Relaxed structures: Na2SnO3

In Na2SnO3, a fraction x of the Na atoms was replaced by Li. Every composition used one cell of 12 atoms with 4 of these sites, and the atoms and the lattice relaxed.

Na2SnO3 (C2/c), relaxed in LDA (SIESTA):
{"group": "C2/c", "cell": {"a": 9.952, "b": 6.744, "c": 5.745, "beta": 117.34}, "sites": [["Na", "8f", 0.1615, 0.0834, 0.065], ["O", "4e", 0, 0.1183, 0.25], ["O", "8f", 0.1442, 0.4343, 0.0689], ["Sn", "4e", 0, 0.4066, 0.25]]}

Na3LiSn2O6 (P1), relaxed in PBEsol (our DFT code):
12
Lattice="4.9925 -3.3235 -0.1159 5.0125 3.3557 -0.2149 -2.5637 -0.083 5.1334" pbc="T T T"
O 6.27 0.465 0.125
Na 1.436 -0.524 0.312
Sn 4.399 0.633 1.098
O 4.445 2.58 1.235
Na 7.224 -0.621 1.967
O 2.525 0.43 2.026
O 4.979 -0.52 2.674
Li -0.068 0.362 2.961
Sn 3.085 -0.646 3.625
O 3.138 -2.584 3.695
O 1.179 -0.396 4.537
Na 6.036 0.517 4.562

Na3LiSn2O6 (P1), relaxed in LDA (SIESTA):
12
Lattice="4.9197 -3.2931 -0.1506 4.9355 3.3179 -0.2406 -2.5569 -0.074 5.1148" pbc="T T T"
O 6.198 0.468 0.096
Na 1.417 -0.537 0.295
Sn 4.321 0.637 1.071
O 4.371 2.588 1.196
Na 7.112 -0.616 1.897
O 2.438 0.445 1.999
O 4.905 -0.551 2.632
Li -0.05 0.411 2.933
Sn 3.005 -0.654 3.588
O 3.06 -2.594 3.651
O 1.099 -0.406 4.5
Na 5.914 0.514 4.484

NaLiSnO3 (C2), relaxed in PBEsol (our DFT code):
{"group": "C2", "cell": {"a": 9.901, "b": 6.587, "c": 5.7, "beta": 119.55}, "sites": [["Li", "4c", 0.1395, 0.0609, 0.8293], ["Na", "4c", 0.1675, 0.9114, 0.3184], ["O", "2a", 0, 0.1163, 0], ["O", "2b", 0, 0.8996, 0.5], ["O", "4c", 0.143, 0.5712, 0.3291], ["O", "4c", 0.1519, 0.4426, 0.8401], ["Sn", "2a", 0, 0.4107, 0], ["Sn", "2b", 0, 0.6011, 0.5]]}

NaLiSnO3 (C2), relaxed in LDA (SIESTA):
{"group": "C2", "cell": {"a": 9.741, "b": 6.525, "c": 5.68, "beta": 119.65}, "sites": [["Li", "4c", 0.1432, 0.0671, 0.8272], ["Na", "4c", 0.1667, 0.9111, 0.3185], ["O", "2a", 0, 0.1106, 0], ["O", "2b", 0, 0.904, 0.5], ["O", "4c", 0.1468, 0.5729, 0.3287], ["O", "4c", 0.1541, 0.4366, 0.8386], ["Sn", "2a", 0, 0.4076, 0], ["Sn", "2b", 0, 0.6022, 0.5]]}

NaLi3Sn2O6 (P1), relaxed in PBEsol (our DFT code):
12
Lattice="4.9971 -3.0562 -0.3629 5.0579 3.147 -0.3769 -2.7868 -0.0331 5.0395" pbc="T T T"
O 6.342 0.414 -0.026
Li 1.143 -0.256 0.439
Sn 4.428 0.596 0.856
O 4.517 2.528 1.038
Li 7.45 -0.476 1.484
O 2.475 0.529 1.67
O 4.822 -0.603 2.422
Li -0.224 0.431 2.945
Sn 2.917 -0.575 3.315
O 2.905 -2.536 3.401
Na 5.788 0.6 4.072
O 1.048 -0.305 4.181

NaLi3Sn2O6 (P1), relaxed in LDA (SIESTA):
12
Lattice="4.9141 -3.0249 -0.3909 4.9796 3.1216 -0.3862 -2.7606 -0.02 5.0427" pbc="T T T"
O 6.26 0.466 -0.054
Li 1.156 -0.322 0.405
Sn 4.343 0.609 0.847
O 4.441 2.544 1.024
Li 7.294 -0.456 1.454
O 2.392 0.546 1.663
O 4.768 -0.59 2.414
Li -0.22 0.448 2.927
Sn 2.853 -0.56 3.31
O 2.843 -2.526 3.376
Na 5.688 0.611 4.039
O 0.981 -0.309 4.188

Li2SnO3 (C2/c), relaxed in r2SCAN (our DFT code):
{"group": "C2/c", "cell": {"a": 9.98, "b": 5.803, "c": 5.846, "beta": 123.78}, "sites": [["Li", "8f", 0.1438, 0.0679, 0.1756], ["O", "4e", 0, 0.0755, 0.75], ["O", "8f", 0.1503, 0.4191, 0.1807], ["Sn", "4e", 0, 0.4123, 0.75]]}

Li2SnO3 (C2/c), relaxed in PBEsol (our DFT code):
{"group": "C2/c", "cell": {"a": 9.998, "b": 5.822, "c": 5.848, "beta": 123.75}, "sites": [["Li", "8f", 0.1438, 0.0679, 0.1759], ["O", "4e", 0, 0.0755, 0.75], ["O", "8f", 0.1509, 0.4183, 0.1816], ["Sn", "4e", 0, 0.4122, 0.75]]}

Li2SnO3 (C2/c), relaxed in LDA (SIESTA):
{"group": "C2/c", "cell": {"a": 9.96, "b": 5.772, "c": 5.85, "beta": 124.41}, "sites": [["Li", "8f", 0.1444, 0.0682, 0.1778], ["O", "4e", 0, 0.071, 0.75], ["O", "8f", 0.1532, 0.4151, 0.186], ["Sn", "4e", 0, 0.412, 0.75]]}
